Relaxed structures: amorphous C57B43 at 3.048 g/cm³

A learned potential made each cell by melting and quenching, and DFT then relaxed it at 0 K.

A cell of the glass, at a fixed density (B42C56), relaxed in r2SCAN+rVV10:
98
Lattice="8.4984 0 0 0 8.4984 0 0 0 8.4984" pbc="T T T"
B 6.571 8.34 0.037
C 8.383 2.263 0.165
B 0.835 3.373 0.189
C 3.064 4.155 0.173
B 4.756 6.423 0.229
B 3.033 8.334 0.175
B 2.439 5.635 0.374
B 5.218 3.296 0.468
C 6.596 3.9 0.503
B 4.901 1.443 0.702
C 6.349 1.111 0.826
C 3.318 6.961 0.864
B 1.823 0.642 0.964
C 0.894 4.837 1.014
B 7.207 2.342 1.137
C 8.321 7.15 1.176
B 0.917 1.939 1.288
B 6.801 5.099 1.416
C 3.076 3.544 1.53
C 4.255 2.56 1.597
C 8.286 5.66 1.631
B 3.393 1.103 1.658
C 5.505 5.911 1.668
C 1.045 7.789 1.726
B 1.505 3.469 1.758
B 2.217 6.734 1.974
B 6.4 8.496 1.982
B 3.919 7.707 2.224
C 5.463 7.301 2.364
B 0.997 0.676 2.53
C 7.472 2.304 2.712
C 4.985 4.921 2.747
B 8.097 8.04 2.693
B 3.345 4.433 2.787
B 0.509 2.413 2.863
B 5.118 3.187 2.872
C 2.353 5.65 3.012
C 3.468 0.51 3.094
C 7.068 0.833 3.101
C 8.487 5.691 3.063
C 6.617 3.286 3.288
B 1.495 3.554 3.493
C 2.036 0.612 3.651
C 1.109 5.036 3.71
B 2.943 6.857 3.765
C 8.107 6.894 3.793
C 5.57 7.175 3.847
C 4.35 2.561 4.108
C 2.985 3.31 4.069
C 4.425 1.011 4.168
B 5.174 5.522 4.16
B 5.999 0.455 4.263
B 1.786 2.063 4.261
C 4.275 6.771 4.477
C 1.941 7.826 4.485
B 6.887 3.826 4.62
B 6.78 6.724 4.639
C 0.677 7.044 4.861
C 1.006 5.535 5.088
C 5.678 4.539 5.28
C 4.87 3.26 5.379
B 3.263 3.933 5.471
B 3.94 0.482 5.628
C 7.875 3.178 5.604
C 0.144 1.935 5.703
C 6.387 0.642 5.819
B 0.031 4.613 5.843
C 4.032 7.294 5.841
C 2.637 8.084 5.758
C 1.558 2.102 5.857
B 2.157 5.123 6.036
C 7.904 0.701 6.148
C 6.492 6.529 6.217
B 0.132 7.612 6.18
B 5.701 2.079 6.264
C 2.198 3.333 6.456
B 5.582 7.797 6.491
B 2.436 1.034 6.601
C 5.876 5.199 6.626
B 3.572 6.032 6.715
B 4.08 2.936 6.79
C 4.096 1.38 6.928
C 6.942 2.935 6.851
B 1.73 7.586 6.967
C 7.713 6.632 7.055
C 8.104 5.167 7.204
B 7.767 1.766 7.447
C 2.099 6.108 7.357
C 6.911 4.273 7.542
C 4.692 5.321 7.462
B 0.361 8.475 7.564
C 2.01 3.594 7.816
C 1.767 0.43 7.911
C 4.322 3.998 7.945
B 0.947 5.081 7.907
C 5.261 7.837 8.025
C 4.299 0.493 8.142
C 7.839 7.539 8.316

A cell of the glass, at a fixed density (B44C58), relaxed in r2SCAN+rVV10:
102
Lattice="8.6117 0 0 0 8.6117 0 0 0 8.6117" pbc="T T T"
C 6.863 2.738 0.071
C 1.144 2.994 0.199
B 2.56 3.841 0.223
C 0.75 6.912 0.245
B 7.29 0.338 0.327
C 4.572 1.52 0.341
C 4.768 5.941 0.252
C 2.8 8.455 0.314
B 4.946 7.494 0.454
B 8.177 3.234 0.746
C 5.913 2.029 1.038
B 0.895 5.569 1.041
C 8.189 4.785 1.245
C 6.887 5.49 1.328
B 2.486 0.821 1.457
C 3.643 1.743 1.493
C 3.273 4.299 1.525
C 4.405 5.31 1.59
B 8.581 7.514 1.557
B 6.11 7.912 1.625
C 6.578 0.823 1.723
B 0.888 2.525 1.658
C 1.976 4.967 2.031
C 7.21 6.841 2.031
C 5.812 4.799 2.119
B 5.84 3.202 2.243
B 4.411 7.744 2.194
C 1.245 1.16 2.305
B 3.75 3.023 2.303
B 8.366 3.63 2.386
C 3.832 0.557 2.528
C 0.547 8.474 2.625
C 1.349 3.745 2.653
C 3.899 6.302 2.69
C 2.365 6.235 2.802
B 5.368 0.528 3.046
B 7.233 1.204 3.038
C 7.168 2.748 3.083
B 1.75 7.567 3.193
C 4.653 3.022 3.505
B 6.021 5.363 3.557
C 7.082 6.618 3.552
C 1.646 1.659 3.74
C 8.259 0.258 3.787
B 2.886 0.64 3.797
C 1.902 3.096 3.779
B 5.823 2.099 3.966
C 4.525 5.816 3.984
B 7.885 3.598 4.094
B 4.882 4.168 4.44
B 7.655 5.216 4.353
B 1.648 6.277 4.382
C 5.23 8.303 4.414
B 5.692 6.863 4.48
C 7.857 7.57 4.518
C 0.465 1.276 4.688
B 2.238 8.026 4.827
C 0.172 6.4 4.929
C 2.18 3.788 4.965
B 3.887 0.097 5.215
C 8.464 2.6 5.216
C 2.442 5.241 5.21
C 3.789 5.882 5.22
C 6.201 1.788 5.465
B 5.959 0.258 5.636
B 1.207 0.37 5.767
B 0.829 3.598 5.782
C 7.162 5.347 5.929
B 7.437 8.194 5.886
C 5.202 4.137 5.958
C 5.999 6.331 6.008
B 3.31 7.308 6.008
C 7.259 2.596 6.122
B 3.472 1.679 6.308
B 2.624 3.089 6.272
C 4.766 5.538 6.303
C 6.641 4.008 6.435
C 8.509 5.893 6.388
B 5.132 1.408 6.492
C 2.037 1.413 6.768
B 2.124 5.323 6.775
C 6.075 7.672 6.791
B 4.236 3.383 6.912
C 0.622 4.725 6.878
C 8.591 8.294 6.909
B 4.601 8.37 6.887
C 2.646 6.697 7.252
B 1.389 0.19 7.532
B 7.504 1.986 7.526
C 3.015 4.132 7.451
C 4.61 2.152 7.642
B 3.888 5.656 7.61
C 8.469 6.884 7.551
B 1.065 1.873 7.834
C 8.438 0.79 7.973
B 6.461 4.072 7.973
B 7.041 6.638 8.013
B 0.445 4.341 8.347
C 2.023 7.483 8.318
C 6.352 7.936 8.336
C 4.136 0.079 8.432
C 6.235 5.483 8.577

A cell of the glass, at a fixed density (B42C56), relaxed in r2SCAN+rVV10:
98
Lattice="8.4984 0 0 0 8.4984 0 0 0 8.4984" pbc="T T T"
C 6.24 6.435 0.048
B 7.793 6.243 0.071
C 2.827 7.191 0.202
C 1.465 7.925 0.236
B 3.756 8.482 0.169
B 7.879 1.278 0.337
C 2.838 3.7 0.344
B 0.131 4.771 0.448
C 3.472 2.218 0.467
C 5.313 8.389 0.469
C 4.736 2.916 0.593
C 7.384 3.851 0.603
C 5.413 5.417 0.649
C 0.789 1.976 0.826
B 6.292 1.064 0.9
B 0.063 7.469 0.918
B 1.313 3.543 1.128
C 7.599 0.082 1.417
B 1.575 0.749 1.448
B 8.009 2.694 1.427
C 6.366 4.535 1.48
C 8.454 5.945 1.541
C 2.861 6.433 1.514
B 6.339 7.655 1.467
C 3.077 1.251 1.605
B 2.874 4.737 1.694
B 4.364 5.573 1.888
B 4.288 0.129 1.988
B 5.344 3.362 1.958
B 1.351 6.39 2.124
C 6.024 1.937 2.274
C 7.187 5.501 2.395
C 1.679 4.105 2.54
C 3.689 7.319 2.572
C 7.511 2.098 2.741
C 6.362 6.792 2.743
C 7.94 0.59 2.801
C 4.176 4.082 2.756
C 0.913 0.38 2.894
C 4.907 6.49 3.038
C 5.239 0.828 3.078
B 2.956 1.835 3.147
C 2.838 3.398 3.252
C 1.318 7.424 3.292
B 7.651 4.841 3.73
C 2.76 7.558 3.747
C 1.517 1.296 3.843
B 8 3.101 3.82
B 0.774 4.287 3.759
B 7.312 7.57 3.779
B 6.54 0.528 3.999
C 4.21 1.349 4.074
C 4.358 4.515 4.225
B 2.885 0.504 4.407
C 4.5 5.973 4.386
C 0.31 7.081 4.363
C 2.988 4.055 4.631
C 0.355 5.55 4.743
B 0.839 2.328 4.754
B 6.808 3.883 4.84
C 3.118 6.53 4.789
B 5.163 2.185 4.91
C 5.313 3.737 5.016
B 2.057 5.308 5.131
C 6.581 1.553 5.202
C 7.666 2.542 5.252
B 6.382 7.547 5.268
C 5.453 6.333 5.445
B 6.693 5.474 5.519
C 0.659 7.837 5.588
C 2.993 3.331 5.894
C 1.772 2.541 6.029
C 2.098 8.308 6.006
C 8.076 5.215 6.058
C 3.25 7.289 6.092
B 4.517 3.26 6.296
C 6.227 1.024 6.547
B 7.893 3.516 6.51
B 4.67 7.105 6.576
C 8.284 8.127 6.621
B 2.361 1.217 6.689
C 6.733 8.141 6.657
C 1.944 5.371 6.826
B 4.793 1.645 6.927
C 0.794 2.988 7.084
B 3.087 4.379 7.323
B 0.401 5.594 7.34
B 3.005 6.325 7.4
B 1.021 0.321 7.48
C 3.515 1.247 7.737
B 5.414 3.196 7.744
C 6.933 3.408 7.738
C 5.732 7.501 7.672
B 6.681 1.869 7.766
B 0.367 7.222 7.793
C 0.645 1.754 7.891
B 1.356 4.17 7.906
B 4.555 4.668 8.089

A cell of the glass, at a fixed density (B42C56), relaxed in r2SCAN+rVV10:
98
Lattice="8.4984 0 0 0 8.4984 0 0 0 8.4984" pbc="T T T"
C 2.583 2.42 0.085
C 4.027 4.567 0.143
C 5.122 3.717 0.233
B 8.046 5.379 0.17
C 3.988 0.047 0.286
B 7.356 1.287 0.339
C 1.006 7.683 0.339
B 2.068 6.631 0.41
C 5.835 6.572 0.438
C 0.382 1.506 0.703
B 6.798 2.964 0.806
C 8.373 6.744 0.914
B 6.934 7.523 1.009
B 0.753 4.356 1.157
C 0.973 0.316 1.323
B 5.039 0.724 1.281
C 6.552 0.469 1.395
C 7.731 4.024 1.413
B 4.124 5.491 1.379
C 2.91 2.238 1.53
C 5.428 3.04 1.494
C 2.979 6.498 1.595
B 3.943 7.689 1.561
B 0.011 2.594 1.74
B 2.31 0.841 1.859
C 4.388 1.981 1.866
B 5.669 6.375 2.151
B 8.154 6.952 2.42
C 1.626 4.518 2.453
B 2.288 3.086 2.642
C 0.192 8.432 2.615
B 7.363 0.826 2.745
C 5.627 3.814 2.799
B 7.114 4.469 2.767
B 2.847 5.441 2.778
B 4.662 4.96 2.93
C 4.772 7.546 2.875
C 7.044 6.06 3.088
B 3.153 7.263 3.082
C 2.526 0.172 3.213
C 8.431 2.372 3.26
B 4.573 1.626 3.409
B 0.676 4.64 3.639
C 1.143 0.254 3.742
C 8.032 3.646 3.806
B 5.322 0.025 3.928
B 6.287 1.474 3.911
C 5.406 2.84 3.901
C 2.356 2.387 4.04
C 3.252 1.092 4.11
C 0.959 1.707 4.18
B 3.69 4.918 4.323
C 6.583 6.002 4.542
B 2.887 6.368 4.547
C 0.634 7.752 4.665
B 5.088 5.593 4.838
C 1.086 5.28 4.973
B 4.477 3.443 5.102
B 2.744 3.499 5.078
B 6.369 2.705 5.185
C 7.659 3.616 5.229
C 7.915 8.106 5.156
C 1.251 6.596 5.254
C 6.839 7.162 5.432
C 5.559 8.126 5.425
C 3.188 0.493 5.455
C 0.58 1.781 5.623
B 6.978 4.879 5.592
B 7.764 1.016 5.719
C 3.142 7.549 5.756
C 1.535 4.204 5.863
B 5.998 1.179 6.019
C 0.363 3.198 6.042
B 4.568 7.215 6.305
C 4.885 5.547 6.391
C 3.122 1.328 6.515
B 5.257 2.62 6.48
B 3.608 2.828 6.482
C 1.912 7.083 6.564
B 1.431 1.085 6.818
C 6.168 4.924 6.926
C 7.076 7.019 6.956
B 8.124 8.131 6.959
B 6.001 8.176 7.018
C 7.087 0.982 7.217
C 1.879 4.621 7.304
C 1.092 8.105 7.334
B 3.816 5.507 7.41
C 0.188 3.127 7.521
C 2.381 6.025 7.506
C 5.966 3.55 7.57
B 7.229 2.59 7.736
C 3.019 3.635 7.783
C 6.773 5.863 7.872
B 3.238 1.109 7.993
C 1.16 2.065 8.079
C 0.688 4.396 8.125
B 4.877 7.5 8.122

A cell of the glass, at a fixed density (B44C58), relaxed in r2SCAN+rVV10:
102
Lattice="8.6117 0 0 0 8.6117 0 0 0 8.6117" pbc="T T T"
C 7.347 4.113 0.07
C 2.991 5.367 0.176
B 4.502 6.032 0.346
B 7.563 2.604 0.363
C 0.203 7.886 0.412
B 6.049 1.374 0.455
B 4.42 3.448 0.468
C 3.481 8.331 0.547
C 7.321 7.585 0.624
C 0.161 1.726 0.724
C 1.744 5.963 0.766
C 3.077 4.159 1.026
C 5.242 4.851 1.028
C 4.815 2.04 1.061
C 1.535 2.249 1.051
C 0.805 4.784 1.103
B 3.558 1.067 1.207
C 6.689 4.879 1.244
C 6.688 0.161 1.311
B 3.551 7.073 1.367
C 1.746 3.651 1.541
C 7.113 6.39 1.627
B 7.657 1.416 1.744
C 0.687 7.793 1.84
C 2.368 1.374 2.137
B 4.102 4.358 2.133
B 4.72 6.071 2.087
B 1.957 6.762 2.077
B 8.453 4.897 2.36
C 5.927 8.342 2.445
C 5.278 2.238 2.506
C 6.782 2.656 2.532
C 7.079 4.132 2.541
B 8.424 6.674 2.454
B 1.542 0.158 2.578
C 5.98 6.874 2.634
B 3.334 6.454 2.99
B 2.067 3.866 3.052
B 5.133 0.824 3.195
C 4.278 3.202 3.176
C 7.724 1.77 3.329
B 2.953 2.189 3.371
B 2.002 5.502 3.381
C 0.459 5.742 3.618
B 6.761 0.591 4.001
B 6.342 4.418 3.963
B 0.147 7.367 4.029
C 1.21 8.461 4.021
B 3.775 0.621 4.173
B 6.191 6.773 4.216
C 1.78 2.912 4.328
B 8.54 0.728 4.39
B 0.139 2.679 4.364
C 4.902 3.819 4.41
C 3.07 5.93 4.487
B 3.693 7.477 4.627
C 7.43 7.857 4.64
C 5.495 1.089 4.8
C 7.743 3.921 4.888
C 8.551 5.285 4.93
C 3.814 4.684 5.094
B 7.041 5.464 5.065
B 2.303 8.565 5.101
B 2.683 1.815 5.264
B 2.476 3.876 5.333
B 5.155 2.537 5.428
B 2.28 6.884 5.44
C 5.066 7.255 5.355
C 0.264 1.385 5.77
C 5.353 0.07 5.871
C 1.647 0.969 6.128
B 0.849 5.425 6.146
C 7.417 3.39 6.205
B 7.559 7.875 6.232
C 3.865 2.126 6.366
C 4.187 5.043 6.51
C 6.532 5.618 6.544
C 5.136 6.227 6.518
B 8.603 2.624 6.602
C 1.902 4.375 6.608
C 6.158 2.809 6.681
B 4.289 0.623 6.832
C 6.46 0.215 6.971
B 7.972 0.838 7.053
C 7.538 6.555 7.093
B 2.115 6.711 7.054
B 4.778 3.669 7.164
B 6.646 4.28 7.313
C 2.893 5.341 7.275
B 1.07 3.453 7.544
C 1.689 0.851 7.635
C 6.566 1.641 7.589
C 0.159 5.894 7.553
B 3.419 2.662 7.74
C 5 6.967 7.825
C 4.055 8.118 7.834
B 6.475 7.537 7.925
B 2.422 8.175 8.025
C 2.088 2.18 8.249
C 0.313 0.615 8.303
C 0.161 4.547 8.4
C 1.079 6.843 8.365
